Relaxed point defects in TiHf2O6 (Pbcn)

Each is one defect in a periodic cell, named by the atoms that it adds and removes. Nearby atoms may have rearranged, and its site needn't be the most stable one. Unless it was free, the lattice is the bulk crystal's, which may come from another functional.

One Hf vacancy (Hf31O96Ti16), relaxed in r2SCAN:
143
Lattice="0 11.1933 0 0 -5.5967 -10.1918 -14.4368 -11.1933 0" pbc="T T T"
O -10.947 -3.358 -10.079
O -10.714 -11.765 -10.007
O -10.709 -6.129 -9.996
O -10.942 -8.982 -9.898
O -6.189 -8.947 -9.861
O -1.124 -6.164 -9.882
O -6.102 -3.321 -9.939
O -1.043 -0.617 -9.878
O -1.276 2.142 -9.656
O -6.026 -6.205 -9.606
O -1.207 -3.468 -9.621
O -5.975 -0.634 -9.638
Hf -11.937 -12.988 -8.963
Hf -9.575 -10.226 -9.007
Hf -12.005 -7.321 -9.012
Ti -0.075 -4.796 -8.981
Hf -9.663 -4.417 -8.982
Ti -14.43 -10.265 -8.93
Ti -7.31 -7.412 -8.909
Ti -7.232 -1.845 -8.894
Hf -4.889 -4.479 -8.787
Hf -2.345 -1.706 -8.758
Hf -4.929 1.063 -8.794
Hf -2.414 3.821 -8.838
O -13.163 -9.132 -8.172
O -8.636 -6.251 -8.155
O -12.918 -3.772 -8.16
O -13.57 -6.398 -8.119
O -8.116 -3.482 -8.059
O -8.471 -0.717 -8.132
O -13.397 -11.884 -8.03
O -8.291 -9.005 -8.007
O -3.731 -6.156 -7.923
O -3.436 -3.378 -7.907
O -3.751 -0.553 -7.872
O -3.521 2.231 -7.883
O -11.152 -5.256 -7.67
O -10.566 -2.46 -7.702
O -10.788 -10.834 -7.446
O -10.924 -7.941 -7.385
O -6.07 -2.306 -7.366
O -1.109 0.538 -7.397
O -6.207 -7.831 -7.321
O -0.958 6.167 -7.237
O -5.926 -4.994 -7.067
O -12.217 -4.398 -7.106
O -1.253 -2.19 -7.09
O -6 0.605 -7.086
O -1.309 3.36 -7.114
Hf -12.03 -9.549 -6.48
Ti -0.074 4.501 -6.513
Ti -14.409 -12.171 -6.388
Hf -9.626 -6.719 -6.394
Ti -7.182 -3.777 -6.387
Hf -9.689 -1.259 -6.375
Ti -7.261 1.803 -6.387
Hf -4.859 -6.716 -6.286
Hf -2.324 -3.863 -6.238
Hf -4.89 -1.099 -6.231
Hf -2.376 1.631 -6.246
O -13.158 -7.64 -5.682
O -8.549 -4.936 -5.729
O -8.518 0.617 -5.683
O -13.281 -13.266 -5.59
O -13.476 -10.539 -5.496
O -8.113 -2.195 -5.523
O -8.323 -7.858 -5.43
O -3.47 -2.253 -5.354
O -3.455 3.332 -5.36
O -3.675 -5.096 -5.34
O -3.782 0.539 -5.328
O -10.927 -8.856 -4.874
O -10.802 -6.04 -4.863
O -10.599 -2.957 -4.902
O -10.862 -0.374 -4.912
O -6.121 -3.394 -4.771
O -1.138 -0.506 -4.798
O -6.191 2.21 -4.789
O -0.872 5.111 -4.778
O -5.955 -6.262 -4.577
O -1.253 2.193 -4.578
O -1.244 -3.428 -4.516
O -5.958 -0.642 -4.52
Hf -9.628 -4.432 -4.018
Hf -12.053 -1.816 -4.032
Hf -9.564 1.106 -3.978
Hf -12.104 -7.324 -3.93
Ti -0.04 0.939 -3.856
Ti -7.209 -7.438 -3.821
Ti -7.208 -1.858 -3.83
Hf -4.848 -4.57 -3.717
Hf -2.376 -1.686 -3.693
Hf -4.896 1.102 -3.684
Hf -2.317 3.884 -3.736
Ti -0.145 6.558 -3.614
O -8.461 -6.23 -3.16
O -13.124 -3.532 -3.175
O -8.501 -0.648 -3.17
O -13.199 -9.034 -3.143
O -13.379 -11.78 -2.913
O -13.411 -6.164 -2.898
O -8.262 -3.379 -2.914
O -8.3 2.256 -2.867
O -3.491 -3.351 -2.825
O -3.769 -0.536 -2.78
O -3.454 2.265 -2.819
O -3.723 5.018 -2.79
O -10.975 -7.834 -2.312
O -10.682 -5.019 -2.33
O -10.981 -2.233 -2.252
O -10.686 0.571 -2.336
O -6.142 3.365 -2.264
O -6.174 -2.214 -2.213
O -1.076 0.568 -2.243
O -1.132 6.172 -2.174
O -5.962 -4.957 -1.997
O -6.014 0.647 -2
O -1.232 3.446 -2.016
O -1.25 9.028 -2.01
Hf -12.105 -9.506 -1.451
Hf -9.558 -6.659 -1.46
Hf -12.044 -3.862 -1.372
Hf -9.583 -1.037 -1.417
Ti -7.221 -3.752 -1.286
Ti -14.379 -0.977 -1.34
Ti -14.379 -6.623 -1.202
Hf -2.352 1.734 -1.155
Ti -7.264 1.867 -1.244
Hf -4.943 -1.017 -1.141
Hf -4.871 4.49 -1.136
Hf -2.441 7.357 -1.131
O -8.48 -4.945 -0.552
O -13.178 -7.801 -0.476
O -13.167 -2.156 -0.548
O -8.516 0.712 -0.499
O -13.415 -5.015 -0.39
O -8.272 -2.177 -0.355
O -13.413 0.55 -0.375
O -3.536 -2.241 -0.274
O -3.771 0.582 -0.254
O -8.262 3.414 -0.342
O -3.442 3.36 -0.246
O -3.767 6.144 -0.238
